Relaxed structures: R-3 MnTiO3(01-12) on P3221 SiO2(10-10)

1 cell of MnTiO3(01-12) on 1 of SiO2(10-10), with [2-1-10] along [1-210]; the film is strained by −3.2% and −4.7% in the plane and +4.6% along its normal. The learned potential PET-MAD placed the film on the substrate, for up to three pairs of terminations. DFT then relaxed up to 6 Å on each side of the interface, with the rest of the substrate held and the rest of the film rigid, and the same atoms of each slab alone.

The interface (10 Mn, 60 O, 15 Si and 10 Ti atoms), relaxed in r2SCAN+rVV10:
95
Lattice="4.874 0 0 0 5.3827 0 0 0 53.76" pbc="T T F"
O 4.473 4.505 6.869
Si 4.843 3.753 8.12
O 4.135 2.419 8.662
O 1.075 4.196 9.216
O 2.128 1.178 9.806
Si 3.595 1.794 10.052
Si 1.16 5.38 10.328
O 4.555 0.599 10.558
O 3.562 2.972 11.154
O 1.696 4.76 11.711
Si 2.619 3.579 12.314
O 1.676 2.396 12.879
O 3.544 4.193 13.479
O 4.529 1.19 14.048
Si 1.132 1.794 14.273
Si 3.569 0 14.573
O 2.092 0.604 14.799
O 1.107 2.984 15.368
O 4.112 4.779 15.966
Si 0.173 3.588 16.534
O 4.112 2.398 17.102
O 1.107 4.193 17.7
O 2.092 1.19 18.269
Si 3.569 1.794 18.494
Si 1.132 0 18.795
O 4.529 0.604 19.02
O 3.544 2.984 19.589
O 1.675 4.779 20.187
Si 2.61 3.588 20.755
O 1.675 2.398 21.323
O 3.544 4.193 21.921
O 4.529 1.19 22.49
Si 1.132 1.794 22.715
Si 3.563 0.006 23.008
O 2.084 0.598 23.228
O 1.107 2.994 23.796
O 4.105 4.782 24.4
Si 0.081 3.514 24.923
O 3.966 2.297 25.305
O 0.898 3.969 26.232
O 2.008 0.949 26.341
Si 3.378 1.727 26.694
Si 1.043 5.304 27.115
O 4.438 0.628 27.32
O 3.132 2.885 27.766
O 1.518 5.001 28.629
O 0.721 2.439 29.383
Ti 2.316 3.259 29.389
Mn 4.738 0.601 29.575
O 3.217 1.869 30.326
O 3.734 4.405 30.309
Ti 4.729 3.006 31.136
Mn 2.354 0.354 31.312
O 1.468 3.861 31.384
O 0.524 1.12 31.684
O 4.062 2.915 32.904
O 3.1 0.258 33.219
Mn 2.253 3.711 33.334
Ti 4.741 1.076 33.429
O 0.79 5.024 34.231
O 1.348 2.174 34.304
Ti 2.264 0.766 35.135
Mn 4.758 3.436 35.178
O 3.906 1.566 35.365
O 2.948 4.23 35.63
O 1.618 0.674 36.867
O 0.663 3.341 37.134
Mn 4.685 1.472 37.321
Ti 2.304 4.141 37.363
O 3.231 2.711 38.167
O 3.776 5.305 38.255
Mn 2.321 1.162 39.103
Ti 4.701 3.875 39.06
O 1.469 4.675 39.289
O 0.511 1.956 39.555
O 4.055 3.782 40.792
O 3.101 1.067 41.059
Mn 2.248 4.581 41.246
Ti 4.741 1.868 41.287
O 0.794 0.437 42.092
O 1.339 3.031 42.18
Ti 2.263 1.59 42.946
Mn 4.741 4.259 42.927
O 3.915 2.374 43.193
O 2.98 5.087 43.37
O 1.586 1.485 44.653
O 0.637 4.205 44.813
Mn 4.638 2.196 45.109
Ti 2.388 4.985 45.123
O 3.169 3.495 45.882
O 3.716 0.678 46.033
Ti 0.018 4.49 46.569
Mn 2.169 1.94 46.659
O 1.431 0.106 46.961
O 0.503 2.863 47.117

The strained slab of R-3 MnTiO3(01-12) alone (10 Mn, 30 O and 10 Ti atoms), relaxed in r2SCAN+rVV10:
50
Lattice="4.874 0 0 0 5.3827 0 0 0 32" pbc="T T F"
O 1.705 5.074 6.797
O 0.736 2.468 7.12
Mn 0.017 0.584 7.272
Ti 2.167 3.483 7.481
O 3.311 1.915 7.989
O 3.868 4.457 8.205
Ti 4.667 2.941 8.935
Mn 2.411 0.436 9.029
O 1.512 3.765 9.241
O 0.56 1.095 9.488
O 4.062 2.876 10.709
O 3.109 0.24 10.992
Ti 4.761 1.03 11.216
Mn 2.284 3.699 11.187
O 0.803 4.987 12.032
O 1.362 2.138 12.101
Ti 2.285 0.729 12.91
Mn 4.779 3.398 12.952
O 3.927 1.529 13.139
O 2.969 4.192 13.405
O 1.639 0.636 14.642
O 0.685 3.304 14.909
Mn 4.706 1.435 15.096
Ti 2.325 4.104 15.137
O 3.252 2.674 15.942
O 3.797 5.268 16.03
Ti 4.722 3.838 16.834
Mn 2.342 1.125 16.877
O 1.49 4.638 17.064
O 0.532 1.919 17.329
O 4.076 3.745 18.567
O 3.122 1.03 18.833
Mn 2.269 4.544 19.021
Ti 4.762 1.831 19.062
O 0.815 0.4 19.867
O 1.36 2.994 19.955
Ti 2.285 1.553 20.72
Mn 4.762 4.221 20.702
O 3.937 2.337 20.968
O 3.002 5.05 21.145
O 1.608 1.448 22.427
O 0.658 4.168 22.587
Mn 4.659 2.158 22.884
Ti 2.409 4.948 22.898
O 3.191 3.458 23.657
O 3.737 0.64 23.808
Ti 0.039 4.453 24.344
Mn 2.19 1.903 24.434
O 1.452 0.069 24.735
O 0.525 2.826 24.891

The interface (10 Mn, 60 O, 15 Si and 10 Ti atoms), relaxed in r2SCAN+rVV10:
95
Lattice="4.874 0 0 0 5.3827 0 0 0 53.76" pbc="T T F"
O 0.984 3.945 7.436
O 2.753 0.761 7.675
Si 1.468 5.165 8.226
Si 3.839 1.584 8.443
O 0.406 1.032 8.532
O 3.558 2.802 9.388
O 1.97 4.863 9.79
Si 2.636 3.586 10.485
O 1.626 2.469 11.06
O 3.572 4.16 11.671
O 4.532 1.18 12.194
Si 1.129 1.802 12.44
Si 3.569 0 12.74
O 2.092 0.604 12.966
O 1.107 2.984 13.534
O 4.112 4.779 14.133
Si 0.173 3.588 14.701
O 4.112 2.398 15.269
O 1.107 4.193 15.867
O 2.092 1.19 16.435
Si 3.569 1.794 16.661
Si 1.132 0 16.961
O 4.529 0.604 17.187
O 3.544 2.984 17.756
O 1.675 4.779 18.354
Si 2.61 3.588 18.922
O 1.675 2.398 19.49
O 3.544 4.193 20.088
O 4.529 1.19 20.656
Si 1.132 1.794 20.882
Si 3.569 0 21.182
O 2.092 0.604 21.408
O 1.107 2.984 21.977
O 4.106 4.773 22.573
Si 0.095 3.516 23.109
O 3.98 2.306 23.519
O 0.946 4.01 24.384
O 1.943 1.05 24.595
Si 3.394 1.689 24.888
Si 0.984 5.345 25.298
O 4.374 0.544 25.467
O 3.239 2.884 25.957
O 1.634 4.861 26.717
Si 2.215 3.352 27.11
O 0.986 2.365 27.346
O 3.068 3.617 28.468
O 3.883 0.96 28.587
Mn 2.045 0.286 28.762
Ti 4.665 2.525 28.88
O 0.742 4.198 29.592
O 1.214 1.682 29.945
Mn 4.603 0.281 30.621
Ti 2.099 3.214 30.642
O 3.778 2.449 30.789
O 2.779 5.02 31.123
O 1.44 3.23 32.357
O 0.454 0.487 32.608
Mn 4.493 2.422 32.739
Ti 2.109 5.106 32.862
O 3.035 1.141 33.653
O 3.596 3.981 33.729
Ti 4.513 0.005 34.551
Mn 2.133 2.719 34.594
O 1.281 4.589 34.78
O 0.323 1.925 35.046
O 3.867 0.098 36.283
O 2.912 2.814 36.55
Mn 2.06 4.683 36.737
Ti 4.553 2.013 36.778
O 0.606 3.444 37.583
O 1.15 0.85 37.671
Ti 2.076 2.279 38.476
Mn 4.57 4.993 38.519
O 3.718 1.48 38.705
O 2.76 4.199 38.971
O 1.43 2.372 40.208
O 0.475 5.088 40.475
Mn 4.497 1.574 40.662
Ti 2.116 4.287 40.703
O 3.043 0.335 41.508
O 3.587 3.124 41.596
Mn 2.116 1.896 42.343
Ti 4.512 4.564 42.362
O 1.29 3.781 42.609
O 0.355 1.068 42.786
O 3.835 4.669 44.069
O 2.886 1.95 44.228
Ti 4.636 1.169 44.539
Mn 2.013 3.959 44.525
O 0.544 2.659 45.298
O 1.091 0.094 45.449
Ti 2.266 1.665 45.985
Mn 4.418 4.215 46.075
O 3.68 0.666 46.377
O 2.752 3.291 46.532
